Relaxed structures: Fm-3m PbS(111) on Fm-3m Be2C(111)

4 cells of PbS(111) on 7 of Be2C(111), with [1-10] along [2-31]; the film is strained by −3.8% and −3.8% in the plane and +4.6% along its normal. The learned potential PET-MAD placed the film on the substrate, for up to three pairs of terminations. DFT then relaxed up to 6 Å on each side of the interface, with the rest of the substrate held and the rest of the film rigid, and the same atoms of each slab alone.

The interface (112 Be, 56 C, 28 Pb and 28 S atoms), relaxed in r2SCAN+rVV10:
224
Lattice="-1.5291 7.9457 0 -6.1166 -5.2971 0 0 0 60.48" pbc="T T F"
Be -6.116 -1.764 7.495
Be -3.058 -1.764 7.495
Be -4.587 0.885 7.495
Be -1.529 0.885 7.495
Be -6.116 3.534 7.495
Be -3.058 3.534 7.495
Be -1.529 6.182 7.495
C -6.115 -3.531 7.968
C -4.586 -0.882 7.968
C -1.528 -0.882 7.968
C -6.115 1.767 7.968
C -3.057 1.767 7.968
C -4.586 4.415 7.968
C -1.528 4.415 7.968
Be -6.116 -5.296 8.589
Be -4.586 -2.647 8.589
Be -6.115 0.002 8.589
Be -3.057 0.001 8.589
Be -4.586 2.65 8.589
Be -1.528 2.65 8.589
Be -3.057 5.299 8.589
Be -6.115 -3.53 9.844
Be -4.586 -0.882 9.844
Be -1.528 -0.882 9.844
Be -6.115 1.767 9.844
Be -3.057 1.767 9.844
Be -4.586 4.415 9.844
Be -1.528 4.415 9.844
C -4.587 -2.648 10.48
C -6.116 0.001 10.48
C -3.058 0.001 10.48
C 0 0.001 10.48
C -4.587 2.649 10.48
C -1.529 2.649 10.48
C -3.058 5.298 10.48
Be -6.116 -1.765 11.089
Be -3.058 -1.765 11.089
Be -4.587 0.883 11.089
Be -1.529 0.883 11.089
Be -6.116 3.532 11.089
Be -3.058 3.532 11.089
Be -1.529 6.181 11.089
Be -4.587 -2.649 12.331
Be -6.117 0 12.331
Be -3.058 0 12.331
Be 0 0 12.331
Be -4.587 2.649 12.331
Be -1.529 2.649 12.331
Be -3.058 5.297 12.331
C -6.117 -1.766 12.956
C -3.058 -1.766 12.956
C -4.587 0.883 12.956
C -1.529 0.883 12.956
C -6.117 3.531 12.956
C -3.058 3.531 12.956
C -1.529 6.18 12.956
Be -6.117 -3.531 13.58
Be -4.587 -0.883 13.58
Be -1.529 -0.883 13.58
Be -6.117 1.766 13.58
Be -3.058 1.766 13.58
Be -4.587 4.414 13.58
Be -1.529 4.414 13.58
Be -6.117 -1.766 14.829
Be -3.058 -1.766 14.829
Be -4.587 0.883 14.829
Be -1.529 0.883 14.829
Be -6.117 3.531 14.829
Be -3.058 3.531 14.829
Be -1.529 6.18 14.829
C -6.117 -3.531 15.453
C -4.587 -0.883 15.453
C -1.529 -0.883 15.453
C -6.117 1.766 15.453
C -3.058 1.766 15.453
C -4.587 4.414 15.453
C -1.529 4.414 15.453
Be -4.587 -2.649 16.077
Be -6.117 0 16.077
Be -3.058 0 16.077
Be 0 0 16.077
Be -4.587 2.649 16.077
Be -1.529 2.649 16.077
Be -3.058 5.297 16.077
Be -6.117 -3.531 17.326
Be -4.587 -0.883 17.326
Be -1.529 -0.883 17.326
Be -6.117 1.766 17.326
Be -3.058 1.766 17.326
Be -4.587 4.414 17.326
Be -1.529 4.414 17.326
C -4.587 -2.649 17.95
C -6.117 0 17.95
C -3.058 0 17.95
C 0 0 17.95
C -4.587 2.649 17.95
C -1.529 2.649 17.95
C -3.058 5.297 17.95
Be -6.117 -1.766 18.574
Be -3.058 -1.766 18.574
Be -4.587 0.883 18.574
Be -1.529 0.883 18.574
Be -6.117 3.531 18.574
Be -3.058 3.531 18.574
Be -1.529 6.18 18.574
Be -4.587 -2.649 19.823
Be -6.117 0 19.823
Be -3.058 0 19.823
Be 0 0 19.823
Be -4.587 2.649 19.823
Be -1.529 2.649 19.823
Be -3.058 5.297 19.823
C -6.117 -1.766 20.447
C -3.058 -1.766 20.447
C -4.587 0.883 20.447
C -1.529 0.883 20.447
C -6.117 3.531 20.447
C -3.058 3.531 20.447
C -1.529 6.18 20.447
Be -6.117 -3.531 21.071
Be -4.587 -0.883 21.071
Be -1.529 -0.883 21.071
Be -6.117 1.766 21.071
Be -3.058 1.766 21.071
Be -4.587 4.414 21.071
Be -1.529 4.414 21.071
Be -6.117 -1.766 22.317
Be -3.058 -1.765 22.317
Be -4.588 0.883 22.317
Be -1.529 0.884 22.316
Be -6.116 3.532 22.316
Be -3.058 3.531 22.317
Be -1.529 6.181 22.317
C -6.116 -3.53 22.939
C -4.587 -0.882 22.94
C -1.528 -0.882 22.938
C -6.116 1.766 22.94
C -3.058 1.765 22.941
C -4.587 4.413 22.939
C -1.529 4.414 22.939
Be -6.114 -5.293 23.553
Be -4.586 -2.647 23.554
Be -6.119 0 23.555
Be -3.056 -0.001 23.553
Be -4.587 2.645 23.556
Be -1.529 2.648 23.556
Be -3.058 5.297 23.553
Be -6.113 -3.53 24.836
Be -4.593 -0.882 24.839
Be -1.522 -0.878 24.835
Be -6.118 1.77 24.843
Be -3.056 1.767 24.842
Be -4.585 4.405 24.835
Be -1.533 4.411 24.839
C -6.113 -5.288 25.455
C -4.586 -2.646 25.461
C -6.12 -0.003 25.457
C -3.049 -0.004 25.456
C -4.587 2.649 25.464
C -1.53 2.65 25.461
C -3.061 5.294 25.452
Be -3.056 -1.776 25.916
Be -6.123 -1.775 25.953
Be -4.589 0.887 25.953
Be -1.525 0.896 25.952
Be -6.112 3.539 25.957
Be -3.058 3.53 25.961
Be -1.529 6.177 25.953
Pb -4.376 0.223 28.63
Pb -1.982 6.664 28.642
S -1.938 0.684 29.684
S -5.054 -1.891 30.032
S -5.848 2.084 29.995
S -2.792 4.65 30.156
Pb -2.788 -1.522 31.703
Pb -5.843 -4.131 31.815
Pb -6.605 -0.219 31.788
Pb -3.525 2.459 31.853
S -5.059 4.225 33.426
S -1.257 2.925 33.573
S -1.986 6.947 33.619
S -4.301 0.297 33.686
Pb -5.063 -1.919 35.37
Pb -2.005 0.73 35.37
Pb -5.828 2.054 35.37
Pb -2.769 4.702 35.37
S -5.828 -4.126 37.164
S -2.769 -1.478 37.164
S -6.592 -0.153 37.164
S -3.534 2.495 37.164
Pb -4.298 0.288 38.958
Pb -1.24 2.937 38.958
Pb -5.063 4.261 38.958
Pb -2.005 6.91 38.958
S -5.063 -1.919 40.753
S -2.005 0.73 40.753
S -5.828 2.054 40.753
S -2.769 4.702 40.753
Pb -5.828 -4.126 42.547
Pb -2.769 -1.478 42.547
Pb -6.592 -0.153 42.547
Pb -3.534 2.495 42.547
S -4.298 0.288 44.341
S -1.24 2.937 44.341
S -5.063 4.261 44.341
S -2.005 6.91 44.341
Pb -5.063 -1.919 46.136
Pb -2.005 0.73 46.136
Pb -5.828 2.054 46.136
Pb -2.769 4.702 46.136
S -5.839 -4.161 47.861
S -3.545 2.46 47.861
S -2.747 -1.424 48.03
S -6.57 -0.1 48.03
Pb -4.294 0.296 49.728
Pb -2.001 6.917 49.728
Pb -1.231 2.964 49.761
Pb -5.054 4.288 49.761
S -5.076 -1.957 51.416
S -2.782 4.665 51.416
S -1.96 0.844 51.728
S -5.783 2.168 51.728
Pb -5.753 -3.922 53.03
Pb -3.459 2.699 53.03

The strained slab of Fm-3m PbS(111) alone (28 Pb and 28 S atoms), relaxed in r2SCAN+rVV10:
56
Lattice="-1.5291 7.9457 0 -6.1166 -5.2971 0 0 0 38.4" pbc="T T F"
Pb -4.359 0.118 7.009
Pb -2.065 6.74 7.009
S -2.021 0.686 8.263
S -5.844 2.01 8.263
S -5.059 -1.903 8.571
S -2.766 4.718 8.571
Pb -2.781 -1.507 10.2
Pb -6.604 -0.182 10.2
Pb -5.832 -4.135 10.266
Pb -3.539 2.486 10.266
S -1.252 2.908 11.925
S -5.075 4.233 11.925
S -4.29 0.319 12.126
S -1.996 6.941 12.126
Pb -5.062 -1.909 13.817
Pb -2.003 0.74 13.817
Pb -5.826 2.064 13.817
Pb -2.768 4.713 13.817
S -5.826 -4.116 15.612
S -2.768 -1.467 15.612
S -6.591 -0.143 15.612
S -3.533 2.506 15.612
Pb -4.297 0.298 17.406
Pb -1.239 2.947 17.406
Pb -5.062 4.271 17.406
Pb -2.003 6.92 17.406
S -5.062 -1.909 19.2
S -2.003 0.74 19.2
S -5.826 2.064 19.2
S -2.768 4.713 19.2
Pb -5.826 -4.116 20.995
Pb -2.768 -1.467 20.995
Pb -6.591 -0.143 20.995
Pb -3.533 2.506 20.995
S -4.297 0.298 22.789
S -1.239 2.947 22.789
S -5.062 4.271 22.789
S -2.003 6.92 22.789
Pb -5.062 -1.909 24.584
Pb -2.003 0.74 24.584
Pb -5.826 2.064 24.584
Pb -2.768 4.713 24.584
S -5.837 -4.151 26.308
S -3.543 2.471 26.308
S -2.746 -1.414 26.478
S -6.569 -0.089 26.478
Pb -4.293 0.306 28.176
Pb -1.23 2.975 28.209
Pb -5.052 4.299 28.209
Pb -1.999 6.927 28.176
S -5.074 -1.947 29.864
S -2.78 4.675 29.864
S -1.958 0.854 30.176
S -5.781 2.178 30.176
Pb -5.752 -3.912 31.477
Pb -3.458 2.71 31.477
